Relaxed surfaces of RhCu3H (P3m1)

Miller indices refer to the conventional cell with roughly a = 5.2 Å, c = 8.6 Å. A slab's termination, or an adsorbate's site, needn't be the most stable one. Unless it was free, the lattice is the bulk crystal's, which may come from another functional.

A (0001) slab (12 Cu, 4 H and 4 Rh atoms), relaxed in RPBE with the first 9 atoms held:
20
Lattice="5.3619 0 0 -2.6809 4.6435 0 0 0 22.6813" pbc="T T F"
H 2.681 1.548 5.895
Cu 1.362 0.787 6.77
Cu 3.999 0.787 6.77
Rh 0 3.096 6.782
Cu 2.681 3.07 6.77
Rh 0 0 8.896
Cu -1.311 2.339 8.871
Cu 1.311 2.339 8.871
Cu 0 4.61 8.871
Rh 2.681 1.548 10.988
Cu 0 1.575 10.995
Cu -1.317 3.856 10.995
Cu 1.317 3.856 10.995
Rh 0 0 13.117
Cu -1.332 2.327 13.155
Cu 1.332 2.327 13.155
Cu 0 4.633 13.155
H 0 1.373 14.089
H -1.492 3.957 14.089
H 1.492 3.957 14.089

A (0001) slab (12 Cu, 4 H and 4 Rh atoms), relaxed in RPBE with the first 11 atoms held:
20
Lattice="5.3619 0 0 -2.6809 4.6435 0 0 0 22.6813" pbc="T T F"
H 0 1.376 6.071
H -1.489 3.955 6.071
H 1.489 3.955 6.071
Rh 0 0 7.034
Cu -1.337 2.324 7.021
Cu 1.337 2.324 7.021
Cu 0 4.639 7.021
Rh 2.681 1.548 9.22
Cu 0 1.552 9.161
Cu -1.337 3.868 9.161
Cu 1.337 3.868 9.161
Cu -1.325 2.331 11.276
Cu 1.325 2.331 11.276
Cu 0 4.626 11.276
Rh 0 0 11.351
Cu 1.374 0.793 13.42
Cu 3.987 0.793 13.42
Rh 0 3.096 13.356
Cu 2.681 3.057 13.42
H 2.681 1.548 14.311

A (0001) slab with C added as an adsorbate (1 C, 12 Cu, 4 H and 4 Rh atoms), relaxed in RPBE with the first 11 atoms held:
21
Lattice="5.3619 0 0 -2.6809 4.6435 0 0 0 22.6813" pbc="T T F"
H 0 1.376 6.071
H -1.489 3.955 6.071
H 1.489 3.955 6.071
Rh 0 0 7.034
Cu -1.337 2.324 7.021
Cu 1.337 2.324 7.021
Cu 0 4.639 7.021
Rh 2.681 1.548 9.22
Cu 0 1.552 9.161
Cu -1.337 3.868 9.161
Cu 1.337 3.868 9.161
Cu 2.681 0.017 11.278
Cu -1.318 2.304 11.277
Cu 1.319 2.304 11.277
Rh 2.681 4.604 11.36
Cu 2.681 2.987 13.389
Rh 0 3.069 13.422
Cu 1.334 0.71 13.547
Cu 4.028 0.71 13.547
H 2.681 1.42 14.31
C 0 1.77 14.581

A (0001) slab with C added as an adsorbate (1 C, 12 Cu, 4 H and 4 Rh atoms), relaxed in RPBE with the first 11 atoms held:
21
Lattice="5.3619 0 0 -2.6809 4.6435 0 0 0 22.6813" pbc="T T F"
H 0 1.376 6.071
H -1.489 3.955 6.071
H 1.489 3.955 6.071
Rh 0 0 7.034
Cu -1.337 2.324 7.021
Cu 1.337 2.324 7.021
Cu 0 4.639 7.021
Rh 2.681 1.548 9.22
Cu 0 1.552 9.161
Cu -1.337 3.868 9.161
Cu 1.337 3.868 9.161
Cu 2.654 0.01 11.247
Cu 1.335 2.294 11.247
Cu -1.309 2.34 11.288
Rh 2.634 4.617 11.414
Cu 1.475 0.852 13.349
Rh 0.275 3.255 13.384
Cu 4.166 0.929 13.598
Cu 2.888 3.144 13.598
H 2.597 1.499 14.327
C -0.792 2.639 14.599

A (0001) slab with C added as an adsorbate (1 C, 12 Cu, 4 H and 4 Rh atoms), relaxed in RPBE with the first 11 atoms held:
21
Lattice="5.3619 0 0 -2.6809 4.6435 0 0 0 22.6813" pbc="T T F"
H 0 1.376 6.071
H -1.489 3.955 6.071
H 1.489 3.955 6.071
Rh 0 0 7.034
Cu -1.337 2.324 7.021
Cu 1.337 2.324 7.021
Cu 0 4.639 7.021
Rh 2.681 1.548 9.22
Cu 0 1.552 9.161
Cu -1.337 3.868 9.161
Cu 1.337 3.868 9.161
Rh 0 0 11.349
Cu -1.328 2.329 11.284
Cu 1.328 2.329 11.284
Cu 0 4.629 11.284
Cu 1.378 0.795 13.388
Cu 3.984 0.795 13.388
Cu 2.681 3.053 13.388
Rh 0 3.096 13.598
H 2.681 1.548 14.275
C 0 3.096 15.256

A (0001) slab with C added as an adsorbate (1 C, 12 Cu, 4 H and 4 Rh atoms), relaxed in RPBE with the first 11 atoms held:
21
Lattice="5.3619 0 0 -2.6809 4.6435 0 0 0 22.6813" pbc="T T F"
H 0 1.376 6.071
H -1.489 3.955 6.071
H 1.489 3.955 6.071
Rh 0 0 7.034
Cu -1.337 2.324 7.021
Cu 1.337 2.324 7.021
Cu 0 4.639 7.021
Rh 2.681 1.548 9.22
Cu 0 1.552 9.161
Cu -1.337 3.868 9.161
Cu 1.337 3.868 9.161
Rh 0 0 11.321
Cu 2.681 0.002 11.313
Cu 1.342 2.321 11.313
Cu 4.02 2.321 11.313
C 0 0 13.159
Rh 0 3.096 13.377
Cu 1.466 0.846 13.871
Cu 3.896 0.846 13.871
Cu 2.681 2.951 13.871
H 2.681 1.548 14.849

A (0001) slab with C added as an adsorbate (1 C, 12 Cu, 4 H and 4 Rh atoms), relaxed in RPBE with the first 11 atoms held:
21
Lattice="5.3619 0 0 -2.6809 4.6435 0 0 0 22.6813" pbc="T T F"
H 0 1.376 6.071
H -1.489 3.955 6.071
H 1.489 3.955 6.071
Rh 0 0 7.034
Cu -1.337 2.324 7.021
Cu 1.337 2.324 7.021
Cu 0 4.639 7.021
Rh 2.681 1.548 9.22
Cu 0 1.552 9.161
Cu -1.337 3.868 9.161
Cu 1.337 3.868 9.161
Cu 2.704 0.005 11.293
Cu 1.319 2.334 11.27
Cu 4.028 2.299 11.293
Rh -2.646 4.623 11.33
Cu 4 0.787 13.381
Rh -0.009 3.101 13.435
Cu 1.378 0.757 13.461
Cu 2.715 3.072 13.461
C 1.275 2.36 14.574
H 1.217 2.393 15.677
